Relaxed structures: amorphous H45C20B19N16 at 1.889 g/cm³

A learned potential made each cell by melting and quenching, and DFT then relaxed it at 0 K.

A cell of the glass, at a fixed density (B28C29H65N23), relaxed in r2SCAN+rVV10:
145
Lattice="9.7014 0 0 0 9.7014 0 0 0 9.7014" pbc="T T T"
H 9.151 3.197 0.033
N 9.6 6.071 0.292
H 4.943 1.152 0.36
C 4.16 3.147 0.481
N 7.393 7.186 0.49
H 6.551 1.969 0.691
B 6.559 5.957 0.779
C 4.926 7.964 0.836
C 4.02 5.607 0.923
C 5.159 6.483 0.882
H 7.026 8.016 0.915
H 3.871 8.176 0.903
N 2.586 0.244 0.96
C 7.829 0.266 0.971
H 1.583 3.598 0.95
C 4.502 1.831 1.109
C 7.513 1.757 1.13
H 8.911 0.19 1.189
H 0.611 1.302 1.241
C 4.478 4.245 1.197
B 1.644 8.928 1.244
B 8.766 2.879 1.259
B 8.553 6.504 1.266
H 1.9 5.843 1.407
B 3.398 0.968 1.817
H 5.26 2.043 1.858
C 0.297 2.133 1.874
C 1.454 3.102 1.915
H 9.554 4.628 1.869
C 7.648 5.338 1.942
C 2.883 5.97 1.861
H 9.01 8.403 1.87
C 5.604 8.601 2.018
H 5.054 4.123 2.109
C 8.575 4.195 2.075
H 7.341 2.049 2.17
H 2.392 2.645 2.207
H 2.981 6.986 2.232
B 6.988 9.303 2.193
N 9.02 7.508 2.358
H 4.89 9.266 2.495
H 1.271 3.877 2.645
H 2.943 5.305 2.717
H 5.713 7.779 2.707
N 1.501 8.636 2.664
H 7.16 5.573 2.902
H 8.196 7.564 2.956
H 9.361 0.538 3.05
H 8.624 3.887 3.104
N 3.241 0.693 3.199
C 9.606 1.618 3.271
H 4.064 3.097 3.343
H 0.929 5.479 3.258
B 0.529 7.672 3.322
H 6.776 3.392 3.393
N 7.333 9.249 3.62
B 2.233 9.461 3.612
H 6.317 1.745 3.804
H 3.776 1.171 3.907
H 0.804 1.501 3.875
H 5.558 4.881 3.86
H 4.188 8.347 3.88
C 1.004 6.291 3.97
C 6.963 2.578 4.093
H 2.16 4.231 4.178
H 5.264 7.039 4.167
H 2.03 6.324 4.346
B 8.543 2.246 4.39
C 4.054 3.386 4.393
B 8.592 9.652 4.355
H 4.039 5.528 4.479
C 4.982 8.025 4.541
H 2.109 2.529 4.563
C 4.753 4.71 4.575
N 9.595 8.474 4.587
B 6.247 9.007 4.622
C 2.612 3.466 4.796
H 0.483 3.666 4.82
H 8.659 4.462 4.812
H 0.357 6.004 4.807
H 4.591 2.598 4.919
H 6.571 2.95 5.043
H 8.974 7.782 5.03
N 1.98 9.428 5.023
C 9.155 3.542 5.111
N 8.571 0.957 5.365
H 4.51 7.902 5.51
H 5.196 4.747 5.565
C 0.997 8.607 5.621
H 2.646 0.133 5.662
N 6.34 0.034 5.833
H 5.577 6.495 5.836
H 1.362 7.589 5.779
H 7.652 4.984 6.051
B 7.399 0.944 6.151
H 9.087 3.478 6.2
H 1.346 4.365 6.199
C 2.304 3.798 6.268
H 8.489 7.458 6.386
H 3.284 5.735 6.535
H 9.654 0.221 6.683
H 1.034 1.867 6.652
H 4.766 2.053 6.686
N 6.087 6.491 6.697
B 5.247 0.003 6.771
N 4.387 1.147 6.918
H 5.822 3.491 6.881
B 7.245 5.713 6.864
N 0.442 9.041 6.928
C 3.147 4.747 6.972
B 1.848 2.594 7.112
N 7.262 1.762 7.341
B 9.111 7.982 7.313
H 1.157 6.614 7.353
N 4.956 8.54 7.515
B 6.629 2.982 7.597
B 3.254 1.029 7.733
B 5.945 7.488 7.696
H 9.273 1.614 7.913
N 0.318 6.8 7.893
B 3.632 8.32 7.982
N 2.726 9.439 7.979
H 9.673 4.492 8.196
C 3.647 4.571 8.235
N 7.772 5.869 8.232
N 8.166 8.523 8.318
C 8.295 1.481 8.377
C 2.576 2.326 8.422
B 1.286 9.328 8.394
B 9.279 5.587 8.546
N 3.244 7.083 8.579
H 0.839 0.675 8.725
B 7.317 7.347 8.718
N 7.027 3.581 8.836
C 3.483 3.335 8.927
B 8.068 0.029 9.049
B 7 4.953 9.14
B 3.795 5.854 9.06
H 2.025 1.851 9.235
H 2.535 7.38 9.264
B 8.028 2.635 9.415
B 0.516 7.154 9.356
H 5.275 8.405 9.607
H 2.856 0.28 9.697
N 1.077 8.394 9.692

A cell of the glass, at a fixed density (B27C29H66N23), relaxed in r2SCAN+rVV10:
145
Lattice="9.6708 0 0 0 9.6708 0 0 0 9.6708" pbc="T T T"
H 0.256 2.092 0.148
H 2.324 5.336 0.184
B 4.577 7.93 0.243
H 0.651 4.725 0.347
H 3.756 0.578 0.372
B 7.083 7.698 0.386
H 5.274 1.468 0.457
N 3.156 7.882 0.492
N 8.06 6.698 0.574
B 8.153 0.23 0.789
C 2.908 1.122 0.778
C 1.41 5.374 0.793
N 5.714 7.3 0.772
H 0.609 9.652 0.762
H 4.67 3.995 0.938
H 7.561 5.865 0.875
C 0.942 6.83 0.902
N 7.77 1.604 0.979
H 2.316 0.371 1.27
H 6.426 3.662 1.257
H 5.438 0.074 1.399
H 3.3 1.826 1.506
H 5.64 6.611 1.501
B 9.182 6.845 1.514
C 9.493 9.565 1.517
H 3.104 3.935 1.579
B 2.154 7.57 1.556
H 1.63 4.996 1.778
H 9.612 8.524 1.836
H 9.531 3.55 1.921
C 4.138 4.029 1.886
B 7.948 2.374 2.116
C 7.008 3.629 2.177
H 3.928 6.154 2.153
H 7.306 9.066 2.192
H 7.535 4.569 2.269
H 4.423 3.153 2.466
C 5.313 9.628 2.468
H 1.954 3.432 2.612
C 4.4 5.305 2.644
H 4.577 8.852 2.635
B 0.179 0.804 2.719
H 5.473 5.498 2.726
H 4.92 0.922 2.8
H 7.655 6.315 2.897
H 6.283 3.593 2.986
C 8.67 6.707 3.003
N 2.234 7.939 2.961
C 6.686 9.34 3.037
B 9.616 3.301 3.124
N 8.908 1.871 3.239
H 7.081 0.611 3.391
N 1.451 0.716 3.425
N 1.439 3.252 3.487
B 9.529 5.61 3.645
H 9.1 8.757 3.596
B 2.298 9.217 3.557
H 4.032 5.259 3.664
B 2.037 1.96 3.877
N 1.245 5.737 3.858
H 6.456 7.392 3.884
C 8.515 7.907 3.937
N 8.964 4.311 3.989
B 2.14 6.859 4.023
C 7.046 8.284 4.04
H 4.766 7.719 4.068
B 1.789 4.491 4.367
N 3.289 2.082 4.488
B 8.284 1.714 4.626
H 6.269 5.682 4.575
B 4.08 0.953 4.737
N 3.298 9.331 4.69
B 7.808 4.128 4.766
H 8.904 7.69 4.926
N 7.372 2.744 5.024
B 4.053 8.005 4.965
N 3.01 6.915 5.15
H 6.864 8.606 5.059
H 9.401 0.094 5.181
N 5.413 1.065 5.234
B 5.999 2.446 5.244
B 3.684 3.343 5.151
N 5.069 3.478 5.344
C 7.057 5.413 5.284
H 7.737 6.253 5.34
C 2.757 4.457 5.43
N 8.606 0.644 5.478
H 2.675 9.481 5.5
H 5.328 4.406 5.632
C 3.28 5.716 5.917
H 0.067 6.263 5.992
H 1.149 0.849 6.06
B 5.79 0.085 6.168
H 9.625 3.005 6.161
N 4.936 8.451 6.202
H 6.586 5.335 6.256
H 5.639 7.714 6.315
H 1.823 2.413 6.548
H 0.538 7.881 6.486
H 2.777 1.004 6.742
H 8.989 4.54 6.71
B 8.139 0.222 6.794
C 1.754 1.363 6.807
C 0.024 6.972 6.817
H 2.281 8.099 6.887
C 9.607 3.7 7.001
H 8.656 7.263 7.008
H 0.964 4.048 7.091
C 3.992 5.794 7.109
N 6.785 0.163 7.197
H 5.502 2.515 7.315
H 4.464 6.731 7.313
B 4.196 8.527 7.495
H 8.964 9.434 7.503
H 4.225 1.409 7.697
H 6.249 4.342 7.696
N 2.836 8.394 7.685
H 1.549 5.84 7.785
H 7.706 5.347 7.944
C 4.859 2.209 8.132
C 0.63 6.37 8.054
C 1.297 1.128 8.212
C 9.038 3.006 8.172
C 4.193 4.93 8.167
H 1.128 0.071 8.362
B 3.868 3.453 8.411
C 7.09 4.55 8.356
H 9.6 5.638 8.45
H 5.792 7.902 8.358
N 5.086 8.591 8.639
B 6.329 0.099 8.7
C 7.834 3.325 8.701
H 9.005 1.015 8.837
C 0.055 1.817 8.762
H 1.885 3.838 8.77
N 2.601 3.144 8.915
H 4.792 5.382 8.953
B 2.338 7.961 8.955
C 0.907 7.403 9.134
H 0.12 8.16 9.063
C 5.768 1.581 9.166
B 2.26 1.785 9.216
H 6.608 4.95 9.247
B 7.091 2.258 9.535
N 7.327 9.078 9.619

A cell of the glass, at a fixed density (B28C29H66N24), relaxed in r2SCAN+rVV10:
147
Lattice="9.7479 0 0 0 9.7479 0 0 0 9.7479" pbc="T T T"
N 8.161 0.023 0.008
H 9.162 6.314 0.248
H 4.915 0.35 0.298
H 1.876 2.593 0.251
H 3.278 9.663 0.392
N 2.995 4.911 0.471
H 4.678 2.194 0.68
H 3.451 5.761 0.749
C 8.196 6.03 0.691
H 9.731 1.46 0.801
N 8.742 3.465 0.826
H 7.372 7.97 1.039
N 1.504 3.019 1.092
H 6.321 3.576 1.108
B 9.005 0.183 1.183
H 3.599 7.186 1.192
N 0.4 9.087 1.229
N 2.827 0.11 1.279
B 0.081 2.569 1.314
B 2.014 4.345 1.311
H 5.327 7.148 1.4
B 8.565 4.741 1.463
B 1.734 8.89 1.526
N 4.249 2.228 1.602
H 5.332 4.935 1.583
C 7.679 7.096 1.608
H 6.674 1.491 1.745
C 4.394 7.386 1.894
B 3.209 1.245 1.995
C 5.842 4.034 1.963
N 1.593 7.5 2.039
B 0.191 7.891 2.031
H 4.342 8.466 1.996
H 6.011 8.922 2.049
H 6.781 6.702 2.093
C 4.756 3.145 2.407
N 1.682 5.08 2.499
N 8.54 0.42 2.577
H 9.737 2.382 2.63
B 7.09 0.943 2.738
B 2.014 6.435 2.842
C 8.631 7.472 2.756
N 6.404 9.287 2.898
C 8.396 4.864 2.978
B 6.832 4.552 3.147
H 1.131 4.591 3.185
H 4.4 5.523 3.293
B 9.535 1.235 3.388
N 2.815 1.294 3.418
B 4.282 6.79 3.366
B 7.89 8.796 3.394
H 8.885 4.033 3.499
H 2.143 3.22 3.581
C 8.787 6.209 3.638
B 1.372 0.727 3.84
H 7.039 2.854 3.78
C 4.276 3.267 3.777
H 0.132 6.114 3.831
C 2.943 2.646 4.03
N 2.861 6.835 4.012
C 7.201 1.819 4.063
H 6.243 6.774 4.062
H 2.613 7.804 4.197
H 5.022 2.65 4.317
N 5.413 7.343 4.258
B 5.922 8.855 4.261
B 3.34 0.225 4.439
B 4.708 4.711 4.437
N 6.182 4.804 4.383
C 8.632 1.722 4.598
H 6.463 1.575 4.826
H 1.701 4.292 4.795
N 7.346 8.844 4.804
N 1.974 9.643 4.826
N 4.595 9.561 4.856
H 2.779 2.559 5.103
H 8.953 2.571 5.183
B 8.676 6.203 5.173
H 5.212 7.043 5.218
H 8.682 0.881 5.282
H 8.948 4.125 5.253
N 1.493 5.122 5.325
B 2.69 5.984 5.339
B 6.909 4.346 5.533
H 1.572 9.033 5.522
N 4.015 5.285 5.581
H 0.101 8.013 5.564
H 4.427 9.073 5.737
C 8.346 4.838 5.81
H 0.956 2.629 5.853
C 9.051 7.43 6.053
C 7.799 8.355 6.101
H 5.281 2.945 6.276
H 2.499 6.869 6.257
C 6.286 3.285 6.52
H 6.983 7.731 6.5
B 0.981 4.712 6.588
H 6.968 2.45 6.652
H 8.993 0.225 6.784
H 3.356 1.277 6.847
C 1.082 3.15 6.808
H 8.599 4.7 6.857
B 4.401 5.468 6.938
H 7.315 0.52 7.014
H 2.147 3.015 7.045
C 8.061 9.486 7.117
H 5.695 0.65 7.169
H 1.321 9.24 7.167
N 5.765 5.597 7.421
H 8.948 2.389 7.492
C 9.439 6.962 7.474
H 4.684 9.033 7.462
B 6.43 4.358 7.611
C 0.763 5.843 7.651
C 3.793 1.215 7.847
B 2.222 6.428 7.77
H 8.495 6.514 7.82
C 4.965 0.258 7.875
C 0.224 2.5 7.852
N 3.375 5.521 7.942
H 4.132 2.221 8.102
H 0.564 1.508 8.153
H 6.357 7.484 8.19
C 1.302 8.82 8.176
H 3.434 8.246 8.252
C 2.433 7.852 8.419
H 2.984 0.95 8.527
C 6.098 6.484 8.55
C 9.74 8.091 8.455
H 6.232 2.411 8.589
H 0.56 5.379 8.634
B 8.573 9.114 8.552
H 0.204 3.131 8.733
H 2.756 3.631 8.659
N 7.343 4.409 8.716
H 1.361 9.691 8.835
C 3.405 4.477 8.927
H 4.44 4.075 8.956
N 6.997 2.135 9.191
H 5.216 6.613 9.19
C 5.587 0.017 9.259
B 7.283 5.714 9.259
H 0.175 7.613 9.412
H 5.699 8.699 9.445
B 6.95 0.768 9.506
B 7.829 3.273 9.469
H 2.401 7.564 9.483

A cell of the glass, at a fixed density (B28C29H65N23), relaxed in r2SCAN+rVV10:
145
Lattice="9.7014 0 0 0 9.7014 0 0 0 9.7014" pbc="T T T"
C 7.333 6.155 0.103
H 6.263 6.394 0.055
N 9.332 9.416 0.061
N 7.418 1.269 0.287
B 6.782 2.556 0.328
C 0.14 3.494 0.319
C 1.293 2.514 0.51
H 7.875 7.008 0.48
C 5.23 9.492 0.579
C 4.075 0.843 0.748
C 7.674 4.826 0.694
H 1.512 5.205 0.661
N 3.66 7.338 0.714
H 0.909 1.534 0.786
B 6.725 0.139 0.928
C 4.029 4.65 0.983
H 3.212 0.339 1.149
H 5.865 2.668 1.067
H 5.114 4.743 1.111
B 0.994 7.102 1.103
B 4.837 8.035 1.101
B 8.912 8.736 1.256
H 1.932 2.826 1.351
B 8.908 4.341 1.356
N 1.718 5.838 1.439
H 4.342 1.582 1.514
B 3.324 6.019 1.452
N 7.551 8.887 1.627
H 3.729 3.869 1.693
H 1.508 9.611 1.67
N 0.04 7.727 1.933
N 5.665 7.335 2.049
B 7.002 7.696 2.236
H 6.404 1.439 2.302
H 8.489 2.299 2.347
H 0.499 2.034 2.657
N 9.543 4.759 2.686
B 1.141 5.267 2.679
C 1.897 9.534 2.675
H 2.533 8.652 2.756
H 4.62 9.557 2.809
H 2.461 0.724 2.9
N 3.751 6.143 2.888
B 5.118 6.403 2.963
C 9.214 1.965 3.088
N 7.808 6.877 3.086
B 9.169 7.216 3.171
H 8.992 0.929 3.333
C 6.085 1.332 3.328
H 4.223 2.394 3.3
H 1.055 9.426 3.348
H 2.045 2.684 3.442
H 5.625 3.445 3.41
H 6.097 8.946 3.503
C 5.368 0.04 3.571
C 5.22 2.483 3.737
H 7.002 1.34 3.927
N 1.765 5.382 3.929
B 3.143 5.66 4.036
N 5.885 5.788 4.012
B 7.267 5.934 3.966
H 8.17 9.024 4.004
B 9.178 4.325 4.057
H 3.788 7.926 4.22
N 9.138 2.824 4.28
H 3.331 1.004 4.54
C 2.066 2.673 4.535
N 9.614 7.364 4.622
H 0.898 7.634 4.684
H 8.323 2.604 4.849
H 2.859 3.373 4.801
H 1.779 0.531 4.867
N 8.142 5.134 4.872
C 4.78 9.576 4.922
C 0.918 4.95 5.002
B 8.55 8.562 5.047
H 0.304 0.496 5.065
C 2.466 1.343 5.088
C 4.029 8.47 5.125
C 5.22 2.381 5.24
B 0.754 3.198 5.186
B 5.263 5.403 5.226
N 3.837 5.466 5.292
B 9.474 6.003 5.449
H 8.478 0.855 5.462
H 6.398 8.317 5.526
N 9.226 0.189 5.649
H 6.144 2.809 5.563
H 4.438 3.019 5.672
C 5.215 0.936 5.866
H 1.511 4.855 5.908
B 7.417 4.476 6.004
H 7.316 6.965 5.972
C 7.349 8.047 5.981
H 6.23 0.736 6.23
N 6.132 5.002 6.314
B 3.428 6.252 6.438
C 3.718 7.768 6.354
C 2.747 1.418 6.564
N 7.827 3.233 6.642
N 0.607 2.823 6.675
B 4.243 1.484 6.913
H 2.608 0.425 7.034
C 9.529 6.099 7.028
H 1.298 8.426 7.035
B 9.573 0.29 7.103
B 8.999 2.551 7.143
H 7.03 2.859 7.148
H 5.695 4.634 7.149
H 0.799 6.512 7.309
B 1.743 2.229 7.422
H 2.791 4.478 7.46
H 9.533 5.099 7.47
H 8.774 6.68 7.537
C 4.361 8.124 7.482
C 7.271 8.411 7.462
H 4.966 9.015 7.506
N 0.762 9.054 7.617
H 6.931 9.431 7.637
C 3.117 5.478 7.737
N 8.888 1.273 7.895
H 6.577 7.745 7.971
H 8.214 8.296 7.981
H 4.647 3.214 8.053
C 4.728 2.136 8.218
H 4.064 5.373 8.276
H 4.426 7.483 8.342
H 2.414 5.906 8.445
H 5.756 1.861 8.452
H 7.745 3.976 8.477
H 2.501 3.429 8.793
H 7.633 6.079 8.752
C 2.197 2.381 8.97
B 0.618 8.745 8.991
H 3.044 9.008 8.979
H 6.146 4.302 9.052
B 8.552 0.83 9.229
B 3.639 1.749 9.249
H 5.368 9.376 9.195
H 9.141 3.022 9.346
C 7.123 3.891 9.347
H 0.519 4.295 9.347
N 1.371 7.676 9.56
B 2.761 8.023 9.581
H 3.854 4.255 9.693

A cell of the glass, at a fixed density (B27C29H64N23), relaxed in r2SCAN+rVV10:
143
Lattice="9.6644 0 0 0 9.6644 0 0 0 9.6644" pbc="T T T"
H 8.157 0.733 0.127
N 4.183 2.159 0.057
B 2.799 2.651 0.143
H 1.601 8.316 0.209
C 6.321 3.251 0.536
H 6.256 5.593 0.535
H 0.498 7.058 0.501
H 4.97 8.408 0.484
N 1.754 1.464 0.615
H 8.317 4.249 0.628
C 0.189 6.025 0.58
H 1.134 5.492 0.678
B 0.437 2.136 0.806
N 5.374 7.58 0.906
C 7.788 0.293 1.043
H 2.533 4.729 0.995
H 9.046 8.277 0.982
C 5.055 2.708 1.065
H 4.036 0.823 1.231
C 2.821 3.74 1.327
H 3.026 7.682 1.35
H 7.001 3.317 1.39
C 8.256 8.807 1.484
H 7.009 0.826 1.574
H 4.74 4.74 1.7
H 5.357 1.915 1.769
C 4.26 3.769 1.836
H 8.072 6.281 1.787
B 2.212 0.697 1.871
C 9.08 5.856 1.855
H 8.879 4.771 2.016
N 3.568 0.498 2.093
N 9.601 2.199 2.139
H 3.591 6.137 2.083
C 2.835 6.91 2.08
H 2.158 3.488 2.15
B 5.673 7.732 2.247
H 7.897 8.356 2.397
N 1.161 0.133 2.64
B 1.565 6.735 2.849
H 6.211 6.816 2.812
H 4.28 3.575 2.9
B 0.052 0.94 2.954
H 7.139 2.491 2.95
B 9.219 3.248 3.089
C 0.139 6.362 3.073
N 5.457 8.926 3.057
B 4.547 0.346 3.163
H 1.476 9.025 3.222
H 9.371 7.331 3.327
N 2.552 7.528 3.462
H 5.322 2.222 3.558
C 7.719 3.06 3.677
N 0.428 4.04 3.914
H 6.071 8.912 3.857
N 8.862 0.774 4.125
N 2.684 2.72 4.119
H 5.987 4.299 4.111
C 7.076 4.328 4.096
H 3.247 5.088 4.095
H 4.909 5.627 4.128
C 4.86 1.529 4.289
B 9.379 5.398 4.337
C 7.785 5.435 4.372
B 3.508 7.231 4.464
B 1.611 3.556 4.598
C 3.942 5.747 4.618
H 2.17 0.728 4.738
B 8.38 2.056 4.672
C 3.739 2.399 4.832
N 8.385 7.928 4.849
B 8.092 9.367 4.762
B 7.333 6.852 4.857
H 1.208 8.496 4.866
H 3.924 8.13 5.117
B 6.092 1.403 5.305
N 6.855 0.137 5.36
H 4.07 5.38 5.637
C 2.126 0.473 5.796
N 0.061 6.009 5.817
C 6.224 7.3 5.847
B 9.358 7.483 5.814
C 1.437 8.8 5.888
H 5.316 6.731 5.978
H 3.16 0.354 6.103
N 8.739 2.39 6.066
N 1.444 3.809 6.083
B 6.054 8.831 6.081
B 0.519 2.508 6.232
C 3.894 2.822 6.222
H 2.108 8.023 6.25
N 6.325 2.427 6.36
N 1.578 1.626 6.494
H 9.193 9.535 6.46
B 1.179 5.227 6.646
H 7.881 4.757 6.653
C 0.189 8.701 6.721
C 5.112 2.913 6.832
H 6.775 7.028 6.757
H 3.623 7.966 6.835
B 2.462 2.873 6.865
B 8.799 5.447 6.936
H 2.19 5.847 6.858
H 4.729 0.694 7.008
B 7.685 2.677 6.991
C 5.171 9.385 7.238
C 4.067 8.462 7.69
H 5.161 3.353 7.817
N 0.318 4.782 7.89
H 4.134 5.716 7.915
H 8.832 7.404 7.944
H 6.996 0.658 7.987
N 8.404 6.491 8.017
H 2.785 0.447 8.064
H 4.508 7.659 8.249
C 0.467 8.96 8.199
H 0.507 0.388 8.267
H 6.138 4.729 8.28
H 7.413 6.594 8.276
C 6.234 9.616 8.321
N 2.266 3.282 8.424
H 2.729 4.199 8.434
B 0.811 3.555 8.5
H 1.851 7.324 8.462
C 3.023 9.148 8.524
B 8.299 3.175 8.624
H 6.106 6.889 8.608
H 6.742 8.692 8.594
C 1.736 8.36 8.792
H 9.268 8.706 8.824
H 4.612 1.832 8.872
B 9.119 5.534 8.972
C 4.142 5.74 9.008
H 5.806 0.338 9.249
N 9.578 2.67 9.198
N 8.05 4.48 9.339
H 4.14 4.711 9.346
H 3.213 6.203 9.344
B 6.537 4.603 9.389
H 1.688 0.822 9.495
B 5.47 6.484 9.547
H 3.478 9.396 9.482
H 6.784 2.452 9.562

A cell of the glass, at a fixed density (B27C29H66N23), relaxed in r2SCAN+rVV10:
145
Lattice="9.6708 0 0 0 9.6708 0 0 0 9.6708" pbc="T T T"
H 3.54 8.124 0.076
H 7.94 0.874 0.168
C 4.34 8.76 0.447
H 3.947 0.101 0.521
H 0.928 4.132 0.477
B 1.679 6.687 0.454
B 1.174 9.163 0.474
B 5.025 2.545 0.55
H 5.838 4.976 0.738
H 8.859 9.04 0.698
N 8.346 6.638 0.81
H 5.947 6.96 0.778
C 8.145 0.136 0.93
H 1.163 1.532 0.909
H 2.971 2.515 0.918
C 2.772 5.686 0.927
H 9.354 6.796 0.863
N 1.335 7.874 1.142
N 6.321 2.301 1.211
N 1.234 0.613 1.312
N 3.873 2.371 1.344
H 2.483 4.7 1.284
B 7.207 3.364 1.537
C 6.564 4.829 1.53
H 4.546 8.421 1.464
H 9.3 3.981 1.709
H 3.381 6.122 1.717
H 9.096 2.248 1.891
B 7.667 5.856 1.857
C 7.486 0.159 2.086
B 6.287 1.125 2.086
C 8.675 3.216 2.172
H 1.071 5.768 2.316
B 1.26 7.744 2.59
B 1.572 0.547 2.725
H 2.928 0.782 2.652
B 3.868 1.658 2.698
H 1.407 3.536 2.716
H 8.491 8.088 2.672
N 5.11 0.835 2.771
C 5.932 4.621 2.893
N 0.864 6.454 3.034
H 5.725 3.563 3.091
H 4.535 6.54 3.093
H 6.8 8.12 3.114
C 7.713 8.738 3.066
N 8.045 5.861 3.219
H 5.067 0.022 3.367
H 1.204 1.475 3.417
B 4.74 5.402 3.411
N 1.521 8.883 3.397
C 8.801 3.339 3.65
H 2.084 4.764 3.678
H 7.521 1.742 3.789
C 1.451 3.878 3.756
B 7.022 5.153 3.922
B 9.44 5.878 3.868
N 3.522 2.349 4.001
H 3.576 7.505 3.987
C 0.081 4.302 4.249
C 8.124 2.422 4.366
H 8.962 0.094 4.486
H 6.319 0.639 4.45
B 2.288 2.842 4.537
N 4.157 4.732 4.493
C 8.087 9.107 4.513
B 4.46 3.254 4.579
B 2.213 8.864 4.658
H 3.344 5.113 4.949
N 3.227 7.862 4.873
H 5.638 7.234 4.973
C 6.896 0.124 5.202
H 1.131 0.734 5.169
N 5.635 2.775 5.201
N 9.402 6.761 5.202
B 8.265 7.722 5.203
H 0.033 4.177 5.34
H 0.645 7.195 5.298
B 6.89 3.475 5.427
N 6.887 4.949 5.36
H 7.274 7.147 5.352
N 1.939 0.255 5.561
H 6.206 9.038 5.59
C 7.976 2.368 5.827
N 5.248 6.849 5.827
N 2.226 2.615 6.019
H 9.273 6.141 6.009
B 3.926 7.317 5.971
H 1.694 5.339 6.144
B 5.728 5.486 6.058
B 2.648 1.223 6.34
C 7.133 1.166 6.29
B 5.765 1.944 6.359
H 8.882 2.605 6.374
H 8.393 8.623 6.525
H 0.053 0.04 6.799
H 4.119 4.467 6.942
H 0.698 7.648 6.957
H 4.209 9.636 7.008
B 2.114 3.478 7.117
N 5.077 4.725 7.124
N 1.938 4.953 7.053
H 2.349 7.865 7.132
H 7.476 0.768 7.24
H 6.745 8.17 7.247
N 3.18 7.27 7.275
C 7.814 8.092 7.297
C 3.709 0.841 7.451
H 9.359 5.311 7.535
H 0.727 1.374 7.65
B 4.788 1.948 7.679
H 7.859 3.948 7.675
H 7.258 5.54 7.738
C 0.238 0.423 7.799
H 3.75 7.74 7.979
H 8.974 2.619 8.093
B 5.767 4.011 8.13
B 2.581 6.002 8.052
B 0.466 7.666 8.144
C 7.202 4.585 8.248
B 0.688 5.131 8.164
H 5.335 8.799 8.205
H 8.947 0.61 8.251
C 8.545 7.616 8.313
H 2.047 9.12 8.26
H 3.205 0.501 8.353
C 2.021 3.068 8.617
C 1.016 9.094 8.606
H 5.918 6.621 8.73
H 1.99 2.005 8.833
N 5.08 2.855 8.762
N 1.241 6.483 8.752
C 9.287 2.873 9.094
H 2.905 3.45 9.097
C 0.776 3.829 9.109
H 4.026 4.619 9.213
H 7.642 4.709 9.218
C 3.538 5.573 9.278
H 4.342 6.292 9.3
C 5.59 8.68 9.257
C 7.761 7.203 9.448
C 6.282 7.327 9.482
H 6.255 9.509 9.483
H 9.55 1.948 9.584
H 8.41 3.238 9.595
